Relaxed structures: F-43m BeTe(110) on R-3m KNdS2(0001)

4 cells of BeTe(110) on 6 of KNdS2(0001), with [1-10] along [11-20]; the film is strained by +4.5% and −4.0% in the plane and +0.6% along its normal. The learned potential PET-MAD placed the film on the substrate, for up to three pairs of terminations. DFT then relaxed up to 6 Å on each side of the interface, with the rest of the substrate held and the rest of the film rigid, and the same atoms of each slab alone.

The interface (40 Be, 18 K, 18 Nd, 36 S and 40 Te atoms), relaxed in r2SCAN+rVV10:
152
Lattice="-2.0861 3.6132 0 -18.7745 -10.8394 0 0 0 56" pbc="T T F"
K -16.718 -7.243 6.821
K -10.46 -3.63 6.821
K -4.202 -0.017 6.821
S -14.63 -8.444 8.597
S -8.372 -4.831 8.597
S -2.113 -1.218 8.597
S -18.758 -8.419 8.661
S -12.5 -4.806 8.661
S -6.242 -1.193 8.661
Nd -14.59 -6.014 10.174
Nd -8.332 -2.401 10.174
Nd -2.073 1.212 10.174
Nd -16.706 -9.642 10.255
Nd -10.447 -6.029 10.255
Nd -4.189 -2.416 10.255
S -16.667 -7.211 11.806
S -12.54 -7.239 11.803
S -10.409 -3.598 11.806
S -6.282 -3.626 11.803
S -4.15 0.015 11.806
S -0.024 -0.013 11.803
K -18.774 -8.431 13.879
K -14.602 -8.431 13.879
K -12.516 -4.818 13.879
K -8.344 -4.818 13.879
K -6.258 -1.204 13.879
K -2.086 -1.204 13.879
S -16.688 -9.635 15.986
S -14.602 -6.022 15.986
S -10.43 -6.022 15.986
S -8.344 -2.409 15.986
S -4.172 -2.409 15.986
S -2.086 1.204 15.986
Nd -16.688 -7.226 17.524
Nd -12.516 -7.226 17.524
Nd -10.43 -3.613 17.524
Nd -6.258 -3.613 17.524
Nd -4.172 0 17.524
Nd 0 0 17.524
S -18.774 -8.431 19.061
S -14.602 -8.431 19.061
S -12.516 -4.818 19.061
S -8.344 -4.818 19.061
S -6.258 -1.204 19.061
S -2.086 -1.204 19.061
K -16.688 -9.635 21.168
K -14.602 -6.022 21.168
K -10.43 -6.022 21.168
K -8.344 -2.409 21.168
K -4.172 -2.409 21.168
K -2.086 1.204 21.168
S -18.757 -10.825 23.283
S -16.713 -7.237 23.26
S -12.471 -7.197 23.293
S -10.446 -3.619 23.291
S -6.264 -3.612 23.251
S -4.191 -0.007 23.252
Nd -14.577 -8.412 24.758
Nd -8.329 -4.805 24.807
Nd -6.293 -1.219 24.799
Nd -2.075 -1.193 24.776
Nd -18.803 -8.442 24.858
Nd -12.521 -4.816 24.882
S -14.613 -6.024 26.301
S -8.345 -2.405 26.337
S -4.19 -2.411 26.308
S -2.124 1.188 26.33
S -16.662 -9.613 26.351
S -10.396 -5.998 26.424
K -16.628 -7.182 28.096
K -4.248 -0.032 28.077
K -10.347 -3.56 28.22
Te -12.034 -6.906 30.731
Te -7.321 -4.185 30.748
Te -16.696 -9.601 30.861
Te -2.532 -1.426 30.877
Be -7.448 -1.85 31.348
Be -12.2 -4.592 31.426
Be -2.645 0.918 31.427
Be -16.846 -7.279 31.545
Be -13.047 -7.49 32.892
Be -8.393 -4.803 32.88
Be -3.702 -2.096 32.924
Be -17.752 -10.208 32.974
Te -15.261 -6.36 33.015
Te -10.615 -3.677 32.96
Te -5.917 -0.966 32.954
Te -1.174 1.771 33.048
Te -16.578 -9.53 35.003
Be -16.469 -7.058 35.017
Te -11.899 -6.827 34.974
Be -11.787 -4.354 35.003
Te -7.224 -4.128 34.957
Be -7.105 -1.651 34.997
Te -2.531 -1.418 34.978
Be -2.417 1.056 35.023
Be -17.782 -10.224 37.001
Be -13.089 -7.515 37.001
Te -15.284 -6.373 36.999
Be -8.395 -4.805 37.001
Te -10.591 -3.663 36.999
Be -3.701 -2.095 37.001
Te -5.897 -0.953 36.999
Te -1.203 1.756 36.999
Te -16.588 -9.535 39.007
Be -16.478 -7.063 39.008
Te -11.894 -6.825 39.007
Be -11.785 -4.353 39.008
Te -7.201 -4.115 39.007
Be -7.091 -1.643 39.008
Te -2.507 -1.405 39.007
Be -2.398 1.067 39.008
Be -17.782 -10.224 41.016
Be -13.089 -7.515 41.016
Te -15.284 -6.373 41.015
Be -8.395 -4.805 41.016
Te -10.591 -3.663 41.015
Be -3.701 -2.095 41.016
Te -5.897 -0.953 41.015
Te -1.203 1.756 41.015
Te -16.588 -9.535 43.023
Be -16.478 -7.063 43.024
Te -11.894 -6.825 43.023
Be -11.785 -4.353 43.024
Te -7.201 -4.115 43.023
Be -7.091 -1.643 43.024
Te -2.507 -1.405 43.023
Be -2.398 1.067 43.024
Be -17.794 -10.23 45.006
Be -13.101 -7.52 45.006
Te -15.295 -6.38 45.037
Be -8.407 -4.81 45.006
Te -10.601 -3.67 45.037
Be -3.713 -2.101 45.006
Te -5.907 -0.96 45.037
Te -1.214 1.75 45.037
Te -16.593 -9.539 47.017
Te -11.899 -6.829 47.017
Te -7.206 -4.119 47.017
Te -2.512 -1.409 47.017
Be -16.468 -7.056 47.102
Be -11.775 -4.346 47.102
Be -7.081 -1.636 47.102
Be -2.387 1.074 47.102
Be -18.139 -10.433 48.586
Be -13.445 -7.723 48.586
Be -8.752 -5.013 48.586
Be -4.058 -2.303 48.586
Te -15.391 -6.438 49.204
Te -10.697 -3.728 49.204
Te -6.004 -1.019 49.204
Te -1.31 1.691 49.204

The strained slab of F-43m BeTe(110) alone (40 Be and 40 Te atoms), relaxed in r2SCAN+rVV10:
80
Lattice="-2.0861 3.6132 0 -18.7745 -10.8394 0 0 0 32" pbc="T T F"
Te -16.712 -9.596 6.807
Te -12.012 -6.887 6.811
Te -7.321 -4.179 6.81
Te -2.627 -1.468 6.807
Be -16.85 -7.267 7.428
Be -12.152 -4.559 7.426
Be -7.459 -1.85 7.429
Be -2.764 0.861 7.427
Be -17.788 -10.215 8.91
Be -13.095 -7.504 8.909
Be -8.4 -4.796 8.911
Be -3.705 -2.086 8.908
Te -15.305 -6.373 8.995
Te -10.609 -3.664 8.995
Te -5.915 -0.956 8.996
Te -1.223 1.756 8.995
Te -16.611 -9.539 10.972
Be -16.502 -7.065 11.005
Te -11.918 -6.826 10.971
Be -11.809 -4.353 11.006
Te -7.225 -4.116 10.971
Be -7.116 -1.644 11.006
Te -2.531 -1.407 10.972
Be -2.421 1.067 11.005
Be -17.795 -10.221 12.99
Be -13.101 -7.511 12.99
Te -15.297 -6.369 12.988
Be -8.407 -4.801 12.99
Te -10.603 -3.66 12.988
Be -3.714 -2.091 12.99
Te -5.909 -0.95 12.988
Te -1.216 1.76 12.988
Te -16.601 -9.531 14.996
Be -16.491 -7.059 14.998
Te -11.907 -6.821 14.996
Be -11.797 -4.349 14.998
Te -7.213 -4.111 14.996
Be -7.104 -1.639 14.998
Te -2.52 -1.401 14.996
Be -2.41 1.07 14.998
Be -17.795 -10.221 17.006
Be -13.101 -7.511 17.006
Te -15.297 -6.369 17.004
Be -8.407 -4.801 17.006
Te -10.603 -3.66 17.004
Be -3.714 -2.091 17.006
Te -5.909 -0.95 17.004
Te -1.216 1.76 17.004
Te -16.601 -9.531 19.012
Be -16.491 -7.059 19.013
Te -11.907 -6.821 19.012
Be -11.797 -4.349 19.013
Te -7.213 -4.111 19.012
Be -7.104 -1.639 19.013
Te -2.52 -1.401 19.012
Be -2.41 1.07 19.013
Be -17.806 -10.226 20.996
Be -13.113 -7.517 20.996
Te -15.307 -6.376 21.027
Be -8.419 -4.807 20.996
Te -10.613 -3.666 21.027
Be -3.726 -2.097 20.996
Te -5.92 -0.956 21.027
Te -1.226 1.754 21.027
Te -16.605 -9.535 23.006
Te -11.912 -6.825 23.006
Te -7.218 -4.115 23.006
Te -2.525 -1.405 23.006
Be -16.481 -7.052 23.091
Be -11.787 -4.342 23.091
Be -7.093 -1.632 23.091
Be -2.4 1.078 23.091
Be -18.151 -10.429 24.575
Be -13.458 -7.719 24.575
Be -8.764 -5.01 24.575
Be -4.07 -2.3 24.575
Te -15.403 -6.435 25.193
Te -10.71 -3.725 25.193
Te -6.016 -1.015 25.193
Te -1.323 1.695 25.193
